Relaxed surfaces of PtBi2Cs6 (R-3m)

Miller indices refer to the conventional cell with roughly a = 6.5 Å, c = 35.7 Å. A slab's termination, or an adsorbate's site, needn't be the most stable one. Unless it was free, the lattice is the bulk crystal's, which may come from another functional.

A (0001) slab (2 Bi, 6 Cs and 1 Pt atoms), relaxed in r2SCAN:
9
Lattice="6.5495 0 0 -3.2747 5.672 0 0 0 26.1962" pbc="T T F"
Cs 0 0 8.114
Cs 3.275 1.891 10.017
Bi 0 3.781 10.353
Cs 0 0 12.268
Pt 0 3.781 13.098
Cs 3.275 1.891 13.928
Bi 0 3.781 15.843
Cs 0 0 16.18
Cs 3.275 1.891 18.083

A (10-11) slab (6 Bi, 18 Cs and 3 Pt atoms), relaxed in r2SCAN:
27
Lattice="6.5495 0 0 -3.2747 11.7316 0 0 0 32.2311" pbc="T T F"
Cs 3.275 3.075 7.693
Cs 0 6.63 9.16
Cs 0 10.981 9.178
Bi 0 2.519 9.964
Bi 3.275 8.905 10.838
Pt 3.275 11.657 10.906
Cs 3.275 5.097 11.506
Cs 3.275 1.263 12.517
Cs 0 9.177 12.795
Cs 0 3.434 13.694
Cs 3.275 11.389 14.479
Cs 3.275 7.464 15
Bi 3.275 3.666 15.684
Pt 3.275 0.914 16.116
Bi 0 9.893 16.547
Cs 0 6.096 17.231
Cs 0 2.171 17.752
Cs 3.275 10.126 18.537
Cs 3.275 4.383 19.436
Cs 3.275 0.565 19.714
Cs 0 8.463 20.725
Pt 0 1.903 21.325
Bi 0 4.655 21.393
Bi 3.275 11.041 22.267
Cs 3.275 2.579 23.053
Cs 3.275 6.929 23.071
Cs 0 10.484 24.538

A (02-21) slab (8 Bi, 24 Cs and 4 Pt atoms), relaxed in r2SCAN with the first 16 atoms held:
36
Lattice="6.5495 0 0 -3.2747 23.2335 0 0 0 28.7824" pbc="T T F"
Cs 0 12.174 12.113
Cs 0 16.124 12.435
Bi 0 20.009 12.752
Pt 0 22.772 12.978
Bi 3.275 2.302 13.204
Cs 3.275 6.186 13.521
Cs 3.275 10.136 13.843
Cs 3.275 13.934 14.153
Cs 3.275 19.763 14.629
Cs 0 0.327 14.939
Cs 0 4.276 15.262
Bi 0 8.161 15.579
Pt 0 10.924 15.805
Bi 0 13.688 16.03
Cs 0 17.572 16.347
Cs 0 21.522 16.67
Cs 3.275 6.235 7.978
Cs 0 14.802 8.247
Cs 0 10.671 8.417
Bi 3.275 9.261 10.093
Pt 3.275 11.932 10.449
Bi 3.275 14.621 10.37
Cs 3.275 18.34 10.388
Cs 0 2.925 10.938
Cs 3.275 22.223 11.357
Cs 0 7.844 11.547
Cs 3.275 2.619 17.235
Cs 3.275 11.474 17.425
Cs 3.275 7.538 17.844
Pt 3.275 21.764 18.333
Cs 3.275 15.356 18.394
Bi 3.275 19.075 18.412
Bi 0 1.202 18.689
Cs 0 23.025 20.365
Cs 0 18.894 20.536
Cs 0 4.227 20.804
